Relaxed structures from a DFT study of interstitial H in amorphous In-Ga-Zn oxide (In:Ga:Zn = 4:1:1)

They can include metastable forms and reference structures, such as a clean host or a free molecule. Learned potentials proposed many of the starting structures, and made any amorphous part.

A periodic cell (Ga12HIn48O102Zn12, charge +1), relaxed in r2SCAN:
175
Lattice="13.1555 0 0 0 13.1555 0 0 0 13.1555" pbc="T T T"
In 3.642 7.261 0.14
O 1.158 0.572 0.167
H 5.196 4.489 0.15
O 4.736 3.626 0.32
In 7.175 6.912 0.439
In 8.821 3.72 0.453
O 9.602 11.132 0.601
O 2.336 5.654 0.685
Ga 11.456 1.513 0.812
O 2.469 11.432 0.798
In 5.994 1.649 0.87
O 9.639 1.779 1.045
In 3.029 0.34 1.143
In 10.522 6.667 1.163
O 0.745 8.252 1.242
In 0.399 11.941 1.25
O 11.645 12.897 1.218
O 12.103 5.241 1.252
O 5.357 10.962 1.398
O 7.447 0.161 1.569
O 8.856 7.957 1.585
O 7.315 3.046 1.781
In 3.199 4.178 1.843
In 3.603 9.946 1.912
In 0.65 6.272 1.991
O 9.648 4.708 2.126
O 6.462 5.929 2.074
O 3.807 7.877 2.126
O 2.763 2.211 2.245
O 12.09 2.496 2.275
O 4.812 0.506 2.417
O 12.316 10.703 2.543
In 10.406 11.493 2.511
Ga 11.429 4.19 2.612
O 1.293 0.008 2.905
In 8.584 1.489 2.888
O 11.816 7.299 2.926
In 6.34 12.026 2.873
O 1.178 4.357 2.951
In 0.83 2.187 3.212
In 7.731 4.828 3.246
In 0 8.942 3.18
O 8.448 10.933 3.303
In 5.15 6.953 3.399
O 6.288 8.739 3.438
O 2.021 10.087 3.39
In 8.357 8.724 3.482
O 3.96 5.058 3.611
O 10.106 0.04 3.838
O 1.53 7.039 3.874
In 3.855 1.577 3.996
O 7.311 0.38 4.252
O 8.735 6.498 4.314
O 8.395 3.106 4.376
O 11.266 4.664 4.415
O 5.258 11.112 4.404
O 5.409 2.805 4.478
In 1.637 11.898 4.585
In 2.132 5.14 4.72
In 10.808 6.918 4.68
O 10.14 8.958 4.671
O 6.297 5.623 4.783
Zn 8.604 12.193 4.83
O 12.835 1.968 4.967
O 2.267 2.754 5.04
In 2.434 8.686 4.989
In 11.687 0.302 5.164
Ga 5.842 9.481 5.235
O 3.114 0.149 5.269
O 4.501 8.059 5.288
Ga 5.066 4.373 5.396
O 0.142 8.81 5.412
O 12.872 11.802 5.402
Zn 9.527 4.157 5.502
In 6.956 1.97 5.654
O 7.513 8.598 5.686
Ga 7.397 6.702 5.88
In 12.468 3.759 6.033
O 2.691 10.61 5.984
In 4.527 12.044 6.194
O 0.767 5.182 6.257
O 3.72 5.253 6.354
In 9.28 9.387 6.523
Ga 1.882 1.872 6.64
Zn 12.693 10.247 6.607
O 8.804 11.488 6.565
O 8.392 5.35 6.711
O 11.402 6.693 6.681
In 0.342 7.159 6.809
O 5.783 0.539 6.889
O 8.475 1.353 6.917
O 2.411 7.711 6.851
O 5.685 10.434 6.926
O 5.928 3.57 6.953
O 10.657 3.739 7.015
Ga 4.231 7.08 6.991
O 11.162 0.461 7.175
O 6.112 6.891 7.318
O 1.428 0.285 7.504
O 0.336 2.679 7.581
O 10.992 9.979 7.658
Zn 9.98 2.126 7.834
O 3.203 2.505 7.837
Ga 2.452 10.508 7.818
Zn 10.525 11.848 7.754
In 7.614 12.831 7.78
In 10.043 5.803 8.005
O 8.999 7.978 8.089
Zn 12.834 0.439 8.201
O 0.696 10.382 8.186
O 3.633 11.958 8.217
In 5.178 1.957 8.379
In 3.198 4.543 8.383
In 7.179 4.512 8.392
O 3.875 6.515 8.81
Zn 7.127 7.814 8.792
O 0.534 7.074 8.865
O 3.455 9.365 8.892
In 5.155 10.616 9.059
O 6.923 2.56 9.247
O 9.075 4.447 9.223
O 9.132 12.107 9.226
In 2.489 0.242 9.342
Ga 0.425 3.247 9.324
O 6.543 12.237 9.432
In 10.382 8.802 9.505
O 11.969 12.37 9.5
O 10.034 1.697 9.719
O 1.638 4.552 9.734
In 2.28 7.852 9.687
O 6.823 9.507 9.662
O 6.987 6.094 9.896
O 12.119 4.147 9.975
O 10.406 6.676 9.97
O 4.266 1.088 10.101
O 4.499 4.021 10.111
Ga 10.413 13.12 10.143
O 0.852 1.618 10.166
In 12.384 6.266 10.221
In 0.081 10.728 10.198
Ga 7.916 10.935 10.263
O 12.164 8.961 10.465
In 5.038 6.005 10.613
O 1.697 12.013 10.624
Zn 8.106 2.225 10.651
Zn 8.899 5.45 10.89
O 9.388 9.953 10.905
Zn 10.947 2.985 10.961
O 1.529 9.205 11.183
O 4.664 11.292 11.181
Zn 5.683 13.068 11.155
O 3.077 6.666 11.316
In 3.968 2.616 11.577
O 9.209 3.441 11.666
In 1.698 5.122 11.831
In 2.754 10.753 11.894
O 7.312 11.574 11.93
O 10.236 13.09 11.923
Ga 0.723 1.76 12.039
O 0.167 6.475 11.994
O 7.077 1.232 12.071
O 2.036 3.113 12.287
O 12.119 2.219 12.391
In 12.993 8.614 12.506
O 12.886 10.832 12.58
O 5.393 6.203 12.668
O 7.204 8.725 12.651
In 5.828 10.244 12.656
Zn 11.22 11.663 12.715
O 4.409 0.95 12.809
O 8.802 5.814 12.831
O 3.929 9.27 12.925
In 9.213 9.256 12.906
O 10.984 8.165 12.983
In 8.471 12.961 12.976

A periodic cell (Ga12HIn48O102Zn12, charge +1), relaxed in HSE06:
175
Lattice="13.1555 0 0 0 13.1555 0 0 0 13.1555" pbc="T T T"
O 1.184 0.594 0.2
H 5.203 4.481 0.169
In 3.68 7.275 0.159
O 4.745 3.626 0.336
In 7.192 6.9 0.442
In 8.839 3.721 0.454
O 9.626 11.111 0.584
O 2.362 5.686 0.697
Ga 11.478 1.522 0.848
In 6.022 1.636 0.842
O 2.484 11.462 0.822
In 3.051 0.361 1.14
O 9.677 1.82 1.089
In 10.539 6.692 1.179
O 0.697 8.239 1.216
O 11.649 12.9 1.227
O 12.105 5.269 1.272
In 0.409 11.965 1.281
O 5.363 10.947 1.421
O 7.475 0.144 1.55
O 8.869 7.949 1.588
O 7.327 3.031 1.752
In 3.189 4.165 1.826
In 3.601 9.953 1.909
In 0.664 6.274 1.978
O 9.649 4.72 2.113
O 6.486 5.927 2.076
O 3.849 7.901 2.125
O 2.767 2.202 2.263
O 12.133 2.526 2.276
O 4.84 0.525 2.387
In 10.417 11.48 2.491
Ga 11.421 4.197 2.61
O 12.339 10.733 2.623
O 1.233 0.022 2.94
In 8.583 1.487 2.871
O 1.21 4.37 2.936
O 11.799 7.319 2.944
In 6.339 12.045 2.863
In 7.741 4.823 3.242
In 0.014 8.928 3.152
In 0.848 2.206 3.254
O 8.491 10.908 3.281
In 5.161 6.936 3.393
O 2.037 10.092 3.391
O 6.314 8.696 3.469
In 8.363 8.711 3.476
O 3.958 5.066 3.575
O 10.117 0.016 3.828
O 1.538 7.093 3.818
In 3.87 1.57 3.99
O 7.337 0.383 4.234
O 8.719 6.481 4.313
O 8.386 3.096 4.364
O 11.228 4.668 4.405
O 5.383 11.113 4.445
O 5.399 2.785 4.522
In 1.647 11.9 4.571
In 2.16 5.196 4.674
In 10.784 6.893 4.673
O 10.106 8.918 4.7
O 6.287 5.594 4.776
Zn 8.604 12.16 4.806
O 12.79 2.018 4.969
O 2.277 2.711 5.027
In 2.44 8.699 4.988
O 3.207 0.043 5.146
In 11.687 0.335 5.117
O 4.491 8.049 5.274
Ga 5.85 9.451 5.251
Ga 5.083 4.35 5.443
O 0.143 8.817 5.409
Zn 9.511 4.138 5.517
O 12.942 11.912 5.544
In 6.976 1.949 5.653
O 7.495 8.566 5.726
Ga 7.376 6.675 5.871
In 12.446 3.805 6.026
O 2.656 10.608 5.992
O 0.707 5.261 6.085
In 4.545 12.022 6.194
O 3.712 5.229 6.36
In 9.253 9.336 6.538
Zn 12.64 10.21 6.562
O 8.719 11.433 6.551
Ga 1.875 2.013 6.696
O 8.392 5.353 6.715
O 11.391 6.664 6.664
In 0.33 7.159 6.781
O 2.398 7.674 6.802
O 5.785 0.532 6.896
O 8.454 1.317 6.958
O 5.99 3.555 6.953
O 10.65 3.683 7.006
Ga 4.212 7.052 6.969
O 5.608 10.382 6.952
O 11.184 0.337 7.132
O 6.086 6.856 7.304
O 1.493 0.418 7.527
O 0.479 2.94 7.55
O 10.972 9.954 7.628
Zn 10.396 11.799 7.716
Zn 10.059 2.019 7.797
O 3.262 2.596 7.839
Ga 2.399 10.615 7.816
In 7.579 12.793 7.78
Zn 12.948 12.834 7.859
In 10.027 5.828 8.001
O 9.001 7.966 8.127
O 0.615 10.779 8.144
O 3.627 12.002 8.218
In 5.192 1.965 8.363
In 7.181 4.534 8.407
In 3.151 4.585 8.446
O 3.84 6.549 8.812
O 0.489 7.191 8.841
Zn 7.103 7.803 8.78
O 3.315 9.437 8.901
In 5.089 10.605 9.066
O 9.067 4.502 9.232
O 9.099 12.063 9.226
O 6.829 2.66 9.344
Ga 0.447 3.194 9.342
In 2.484 0.285 9.375
O 6.518 12.198 9.423
In 10.428 8.769 9.513
O 11.955 12.334 9.525
O 9.978 1.656 9.706
In 2.254 7.869 9.716
O 6.733 9.479 9.662
O 1.535 4.652 9.75
O 6.941 6.102 9.885
O 10.536 6.66 9.927
O 12.099 4.032 9.958
O 4.275 1.121 10.095
In 12.481 6.094 10.135
Ga 10.405 13.088 10.113
O 4.375 4.093 10.196
Ga 7.871 10.872 10.249
O 1.026 1.697 10.26
In 0.087 10.798 10.274
O 12.145 9.099 10.502
Zn 8.103 2.211 10.642
In 5.027 6.032 10.629
O 1.726 12.037 10.649
Zn 8.95 5.438 10.907
O 9.312 9.848 10.867
Zn 10.934 2.896 10.975
Zn 5.667 13.063 11.128
O 1.518 9.235 11.196
O 4.653 11.281 11.199
O 3.091 6.722 11.331
In 3.955 2.624 11.593
O 9.213 3.423 11.676
In 1.745 5.163 11.853
O 0.18 6.479 11.919
In 2.748 10.764 11.921
O 7.309 11.521 11.921
O 10.211 13.063 11.896
O 7.085 1.181 12.061
Ga 0.763 1.815 12.104
O 12.136 2.193 12.411
O 2.062 3.177 12.372
In 12.97 8.603 12.471
O 12.912 10.85 12.641
O 5.402 6.224 12.674
O 7.191 8.73 12.709
In 5.816 10.239 12.674
Zn 11.244 11.694 12.723
O 4.412 0.971 12.805
O 8.805 5.81 12.823
In 9.205 9.248 12.892
O 3.914 9.286 12.943
In 8.459 12.902 12.947
O 10.973 8.169 12.982

A periodic cell (Ga12HIn48O102Zn12, charge +1), relaxed in r2SCAN:
175
Lattice="13.1555 0 0 0 13.1555 0 0 0 13.1555" pbc="T T T"
O 1.175 0.606 0.328
O 4.795 3.448 0.388
In 8.831 3.704 0.438
In 2.969 7.63 0.387
In 7.2 6.913 0.483
O 9.623 11.091 0.522
O 2.36 5.637 0.716
In 6.041 1.701 0.842
Ga 11.477 1.487 0.854
O 9.667 1.78 1.007
In 3.151 0.393 1.087
In 10.512 6.633 1.123
O 0.904 8.125 1.1
O 2.512 11.534 1.055
O 12.054 5.159 1.222
O 11.609 12.851 1.191
O 5.505 11.038 1.364
In 0.389 11.979 1.389
O 7.515 0.18 1.537
O 8.878 7.97 1.553
In 3.274 4.068 1.738
O 7.387 3.047 1.826
In 0.598 6.133 1.967
O 9.622 4.711 2.127
O 6.499 5.936 2.107
In 3.842 10.128 2.2
O 2.697 2.104 2.316
O 3.763 8.035 2.31
O 4.891 0.561 2.411
O 12.034 2.455 2.353
In 10.402 11.411 2.435
Ga 11.365 4.15 2.623
O 12.32 10.624 2.612
In 8.634 1.469 2.864
O 1.186 4.312 2.945
O 11.856 7.262 2.869
In 6.407 12.081 2.874
In 0.086 8.854 3.155
O 0.595 0.017 3.284
In 0.805 2.216 3.296
In 7.719 4.77 3.265
O 8.467 10.881 3.271
In 5.136 6.916 3.377
O 6.315 8.7 3.439
O 1.978 10.088 3.435
O 3.946 5.042 3.541
In 8.377 8.674 3.47
O 1.48 7.054 3.8
O 10.154 13.146 3.756
In 3.9 1.6 4.009
O 5.082 10.995 4.213
O 7.37 0.319 4.268
O 8.717 6.497 4.28
O 8.431 3.04 4.4
O 11.22 4.662 4.418
O 5.461 2.813 4.476
In 10.816 6.859 4.642
In 1.546 11.829 4.641
In 2.164 5.133 4.675
O 10.145 8.883 4.677
O 6.276 5.6 4.785
Zn 8.729 12.152 4.777
In 11.869 0.293 4.896
O 3.108 0.02 5.021
In 2.476 8.646 4.97
O 12.844 2.078 5.069
O 2.353 2.765 5.08
Ga 5.867 9.492 5.19
O 4.553 8.08 5.36
O 0.152 8.789 5.431
Zn 9.503 4.123 5.545
Ga 5.087 4.337 5.457
In 6.989 1.929 5.663
O 7.476 8.558 5.741
O 12.92 11.853 5.751
Ga 7.39 6.671 5.861
O 2.7 10.574 6.009
In 12.414 3.838 6.103
In 4.436 12.037 6.111
O 0.765 5.225 6.163
O 3.728 5.229 6.373
In 9.291 9.265 6.537
O 8.801 11.354 6.469
Ga 1.856 2.047 6.715
O 8.407 5.353 6.69
O 11.41 6.59 6.655
Zn 12.654 10.11 6.666
O 5.658 0.554 6.811
In 0.341 7.143 6.814
O 2.41 7.643 6.792
O 5.872 10.688 6.814
O 11.132 0.364 6.947
O 6.009 3.537 6.948
Ga 4.22 7.036 7.014
O 8.298 1.219 7.094
O 10.599 3.653 7.064
O 6.12 6.758 7.367
O 1.507 0.414 7.503
O 0.447 2.913 7.6
Zn 10.42 11.816 7.615
In 7.406 12.524 7.592
Zn 10.008 1.903 7.71
O 10.974 9.924 7.662
Zn 12.905 12.896 7.706
Ga 2.421 10.558 7.83
O 3.241 2.61 7.91
In 10.042 5.76 8.03
O 9.014 7.903 8.138
O 0.663 10.669 8.208
O 3.606 11.993 8.207
In 5.23 1.95 8.356
In 7.042 4.724 8.402
In 3.042 4.598 8.472
O 3.792 6.534 8.845
Zn 7.135 7.832 8.831
O 3.441 9.364 8.808
O 0.452 7.298 8.878
In 5.073 10.691 9.114
O 9.081 11.995 9.128
O 8.917 4.556 9.253
In 2.485 0.329 9.378
Ga 0.362 3.142 9.389
O 6.482 12.287 9.418
O 11.951 12.397 9.398
In 10.474 8.733 9.506
O 6.516 2.995 9.581
O 6.752 9.557 9.558
O 9.879 1.65 9.666
O 1.351 4.717 9.713
In 2.246 7.937 9.756
O 11.983 3.963 9.936
O 10.612 6.621 9.942
O 6.873 6.235 9.996
Ga 10.347 13.067 10.016
O 4.287 1.152 10.098
In 12.57 5.995 10.151
Ga 7.907 10.901 10.22
O 1.028 1.704 10.316
In 0.101 10.904 10.279
Zn 8.03 2.334 10.541
O 3.918 4.322 10.528
O 12.119 9.237 10.557
In 4.966 6.142 10.718
O 1.735 12.129 10.741
O 9.284 9.787 10.834
Zn 8.982 5.444 10.935
Zn 10.9 2.788 10.995
O 1.554 9.321 11.22
O 4.623 11.264 11.205
Zn 5.688 13.074 11.169
O 3.141 6.953 11.461
O 9.213 3.448 11.649
In 4.047 2.603 11.684
In 1.988 5.127 11.773
O 10.247 12.995 11.81
O 0.346 6.482 11.888
O 7.314 11.547 11.883
O 7.133 1.252 12.033
In 2.72 10.864 12.071
Ga 0.787 1.81 12.175
O 12.14 2.158 12.423
In 12.978 8.598 12.415
O 2.087 3.134 12.474
O 7.158 8.674 12.622
In 5.819 10.227 12.646
O 4.507 0.792 12.736
O 12.982 10.853 12.713
Zn 11.283 11.66 12.679
O 8.842 5.833 12.84
O 5.438 6.053 12.774
In 9.205 9.222 12.848
In 8.491 12.958 12.905
O 11.01 8.148 12.978
H 5.332 5.139 13.138
O 3.877 9.414 13.118

A periodic cell (Ga12HIn48O102Zn12, charge +1), relaxed in HSE06:
175
Lattice="13.1555 0 0 0 13.1555 0 0 0 13.1555" pbc="T T T"
O 1.171 0.583 0.202
O 4.886 3.494 0.25
In 2.918 7.576 0.309
In 8.873 3.694 0.493
In 7.208 6.887 0.492
O 9.631 11.085 0.605
In 6.007 1.678 0.81
O 2.299 5.569 0.772
Ga 11.462 1.475 0.852
O 2.516 11.494 0.888
O 9.653 1.745 1.061
In 10.505 6.638 1.14
O 0.907 8.104 1.073
In 3.029 0.428 1.158
O 12.057 5.22 1.204
In 0.435 11.952 1.295
O 11.664 12.856 1.252
O 5.449 10.978 1.403
O 7.442 0.172 1.564
O 8.866 7.94 1.592
In 3.542 4.164 1.666
O 7.363 3.031 1.806
In 0.583 6.16 2.029
In 3.724 10.051 2.024
O 6.453 5.906 2.094
O 9.667 4.695 2.152
O 3.793 7.975 2.167
O 2.727 2.342 2.264
O 12.073 2.466 2.293
O 4.8 0.587 2.411
In 10.454 11.428 2.51
O 12.38 10.64 2.572
Ga 11.505 4.189 2.652
O 1.258 0.061 2.939
In 8.582 1.477 2.881
O 11.862 7.296 2.899
In 6.3 12.117 2.882
O 0.724 4.385 3.211
In 0.1 8.877 3.173
In 0.81 2.231 3.251
In 7.737 4.802 3.254
O 8.527 10.881 3.297
In 5.114 6.943 3.371
O 2.038 10.107 3.406
O 3.865 5.094 3.499
O 6.298 8.695 3.454
In 8.354 8.703 3.482
O 1.502 7.115 3.803
O 10.12 13.154 3.828
In 3.825 1.639 3.993
O 7.331 0.357 4.261
O 8.698 6.484 4.306
O 8.376 3.073 4.402
O 11.18 4.684 4.436
O 5.244 11.085 4.361
O 5.381 2.814 4.555
In 10.789 6.878 4.641
In 1.639 11.928 4.577
In 2.105 5.145 4.655
O 10.119 8.889 4.691
O 6.249 5.6 4.774
Zn 8.626 12.138 4.802
O 12.786 2.019 4.996
O 2.261 2.758 5.04
In 2.458 8.715 5.001
In 11.672 0.35 5.134
O 3.18 0.098 5.162
Ga 5.834 9.464 5.227
O 4.49 8.059 5.275
O 0.161 8.831 5.429
Zn 9.495 4.135 5.544
Ga 5.103 4.355 5.524
O 12.919 11.907 5.503
In 6.969 1.94 5.668
O 7.486 8.574 5.715
Ga 7.355 6.679 5.863
In 12.451 3.839 6.013
O 2.651 10.635 6.001
O 0.754 5.265 6.18
In 4.515 12.045 6.175
O 3.703 5.238 6.362
In 9.264 9.314 6.532
O 11.395 6.665 6.648
Zn 12.65 10.235 6.568
O 8.73 11.417 6.551
Ga 1.863 2.013 6.695
O 8.372 5.365 6.725
In 0.334 7.18 6.797
O 2.405 7.699 6.808
O 5.772 0.538 6.904
O 5.645 10.448 6.908
O 8.425 1.312 7.006
O 6.009 3.555 6.991
O 10.653 3.685 7.025
Ga 4.192 7.058 6.983
O 11.171 0.333 7.151
O 6.061 6.865 7.304
O 1.487 0.414 7.527
O 0.454 2.919 7.546
O 10.978 9.944 7.626
Zn 10.394 11.787 7.723
Zn 10.046 2.022 7.814
O 3.253 2.603 7.837
Ga 2.391 10.627 7.827
In 7.56 12.752 7.773
Zn 12.932 12.883 7.906
In 10.028 5.836 7.997
O 9.004 7.955 8.131
O 0.611 10.807 8.162
O 3.627 12.01 8.218
In 5.194 1.975 8.378
In 3.086 4.59 8.442
In 7.157 4.58 8.45
O 3.782 6.554 8.842
Zn 7.098 7.805 8.789
O 0.492 7.24 8.855
O 3.318 9.442 8.895
In 5.089 10.621 9.058
O 9.098 12.034 9.231
Ga 0.406 3.159 9.335
O 9.045 4.551 9.257
In 2.492 0.3 9.374
O 6.755 2.747 9.434
O 6.518 12.204 9.443
In 10.453 8.755 9.505
O 6.731 9.491 9.637
O 11.949 12.358 9.552
O 9.933 1.644 9.726
O 1.45 4.668 9.736
In 2.254 7.893 9.759
O 6.866 6.144 9.894
O 10.6 6.654 9.916
O 12.056 3.985 9.953
O 4.279 1.124 10.093
In 12.54 6.026 10.099
Ga 10.377 13.078 10.131
O 0.985 1.664 10.244
O 4.241 4.13 10.233
In 0.098 10.84 10.297
Ga 7.877 10.858 10.258
O 12.158 9.145 10.497
In 4.961 6.04 10.648
Zn 8.074 2.216 10.663
O 1.747 12.048 10.665
O 9.306 9.799 10.864
Zn 10.917 2.857 11.004
Zn 9.015 5.426 10.95
O 4.665 11.244 11.195
Zn 5.64 13.043 11.168
O 1.557 9.234 11.266
O 3.092 6.766 11.456
In 4.018 2.599 11.632
O 9.206 3.428 11.7
In 1.788 5.111 11.85
O 0.234 6.467 11.881
O 7.336 11.469 11.947
O 10.203 13.027 11.914
In 2.762 10.821 11.979
O 7.09 1.155 12.062
Ga 0.756 1.793 12.093
O 2.074 3.129 12.334
O 12.126 2.154 12.418
In 12.938 8.587 12.421
O 12.928 10.837 12.649
O 5.523 6.011 12.666
O 7.175 8.667 12.685
In 5.816 10.193 12.666
Zn 11.248 11.667 12.743
O 4.412 0.842 12.781
O 8.854 5.821 12.857
In 9.191 9.239 12.892
H 5.425 5.088 13.001
O 10.985 8.177 13.016
O 3.888 9.33 13.01
In 8.449 12.887 12.978

A periodic cell (Ga12HIn48O102Zn12, charge +1), relaxed in r2SCAN:
175
Lattice="13.1555 0 0 0 13.1555 0 0 0 13.1555" pbc="T T T"
In 3.586 7.267 0.135
O 1.083 0.579 0.16
O 4.845 3.369 0.224
In 7.172 6.903 0.44
In 8.993 3.819 0.466
O 9.579 11.13 0.633
In 5.926 1.558 0.741
O 2.364 5.547 0.74
Ga 11.421 1.529 0.831
O 2.437 11.449 0.798
In 2.961 0.388 1.13
O 9.598 1.85 1.117
O 12.143 5.285 1.208
In 10.56 6.697 1.212
O 0.797 8.238 1.244
In 0.372 11.951 1.24
O 11.603 12.907 1.248
H 6.543 3.949 1.396
O 5.363 10.965 1.388
O 7.209 3.241 1.535
O 7.439 0.247 1.586
O 8.848 7.94 1.614
In 3.591 4.135 1.656
In 3.591 9.958 1.897
In 0.714 6.254 1.992
O 6.474 5.816 2.059
O 3.816 7.879 2.115
O 2.701 2.332 2.24
O 9.735 4.782 2.164
O 12.054 2.484 2.292
O 4.763 0.54 2.385
O 12.318 10.682 2.512
In 10.414 11.473 2.546
Ga 11.71 4.274 2.706
O 1.309 0.028 2.892
In 6.31 12.063 2.862
In 8.695 1.414 2.966
O 11.832 7.308 2.961
In 0.792 2.189 3.216
O 0.625 4.387 3.224
In 0.026 8.938 3.171
In 7.902 4.986 3.309
O 8.437 10.961 3.314
In 5.146 6.93 3.377
O 6.294 8.705 3.42
O 2.018 10.083 3.383
O 3.917 5.028 3.531
In 8.363 8.758 3.497
O 10.128 0.006 3.906
O 1.584 7.013 3.859
In 3.808 1.61 3.972
O 7.317 0.373 4.253
O 8.375 3.112 4.294
O 8.758 6.613 4.37
O 5.271 11.116 4.395
O 5.387 2.814 4.467
O 11.192 4.709 4.476
In 1.645 11.899 4.577
In 2.102 5.084 4.678
In 10.845 6.978 4.737
O 10.148 9.02 4.699
O 6.315 5.641 4.775
Zn 8.58 12.166 4.88
O 12.831 1.964 5.004
O 2.244 2.765 5.025
In 2.446 8.67 4.974
O 3.128 0.142 5.242
In 11.71 0.292 5.249
Ga 5.821 9.468 5.213
O 4.501 8.033 5.26
Ga 5.093 4.383 5.401
O 0.142 8.777 5.406
O 12.869 11.765 5.368
Zn 9.528 4.073 5.522
In 6.932 1.966 5.635
O 7.498 8.63 5.688
Ga 7.396 6.729 5.916
In 12.48 3.811 6.007
O 2.681 10.596 5.967
In 4.53 12.046 6.193
O 0.821 5.187 6.301
O 3.731 5.265 6.316
In 9.248 9.424 6.547
Ga 1.826 1.903 6.642
Zn 12.686 10.228 6.596
O 8.779 11.521 6.63
O 8.392 5.328 6.695
O 11.432 6.708 6.728
O 8.521 1.385 6.841
In 0.38 7.156 6.84
O 5.79 0.548 6.895
O 5.944 3.568 6.944
O 2.434 7.747 6.865
O 5.615 10.383 6.906
O 10.675 3.73 7.029
Ga 4.231 7.079 6.992
O 11.187 0.453 7.25
O 6.108 6.903 7.322
O 1.385 0.307 7.497
O 0.315 2.726 7.578
O 10.983 9.98 7.673
O 3.193 2.524 7.788
Ga 2.452 10.451 7.799
Zn 10.532 11.847 7.821
In 7.638 12.947 7.849
Zn 10.005 2.12 7.85
In 10.055 5.777 8.002
O 8.986 7.961 8.07
O 0.69 10.351 8.179
O 3.615 11.925 8.197
Zn 12.834 0.497 8.348
In 5.152 1.986 8.379
In 3.182 4.548 8.361
In 7.206 4.456 8.394
O 3.887 6.494 8.82
Zn 7.126 7.776 8.817
O 0.581 7.036 8.888
O 3.449 9.342 8.909
In 5.16 10.576 9.03
O 6.995 2.435 9.168
O 9.094 4.417 9.224
In 2.479 0.206 9.303
Ga 0.394 3.289 9.32
O 9.12 12.146 9.273
O 6.533 12.206 9.42
In 10.359 8.795 9.498
O 11.945 12.327 9.556
O 10.06 1.697 9.731
In 2.304 7.825 9.728
O 6.841 9.485 9.651
O 1.669 4.511 9.755
O 6.988 6.037 9.891
O 4.546 3.953 10.048
O 12.121 4.218 10.005
O 10.371 6.676 9.968
O 4.237 1.071 10.056
O 0.714 1.594 10.112
In 0.073 10.684 10.193
Ga 10.414 13.129 10.201
In 12.365 6.364 10.254
Ga 7.907 10.926 10.261
O 12.164 8.882 10.455
In 5.034 5.93 10.647
O 1.668 12.021 10.617
Zn 8.074 2.206 10.684
Zn 10.926 3.036 10.934
Zn 8.874 5.459 10.877
O 9.403 9.965 10.907
O 4.657 11.217 11.138
Zn 5.614 13.007 11.123
O 1.526 9.21 11.195
O 3.044 6.595 11.338
In 3.974 2.568 11.58
O 9.179 3.432 11.669
In 1.651 5.07 11.856
In 2.743 10.784 11.895
O 7.294 11.522 11.936
O 7.039 1.151 12.027
Ga 0.654 1.738 12
O 0.184 6.488 12.018
O 10.204 13.116 11.98
O 2.005 3.052 12.221
O 12.063 2.234 12.396
In 13.008 8.621 12.533
O 5.387 6.401 12.631
In 5.805 10.196 12.647
O 12.853 10.832 12.565
O 4.33 0.742 12.711
O 7.228 8.729 12.671
Zn 11.192 11.667 12.739
O 8.832 5.856 12.815
O 3.881 9.286 12.939
In 9.218 9.254 12.916
O 11.006 8.207 13.036
In 8.422 12.907 12.984
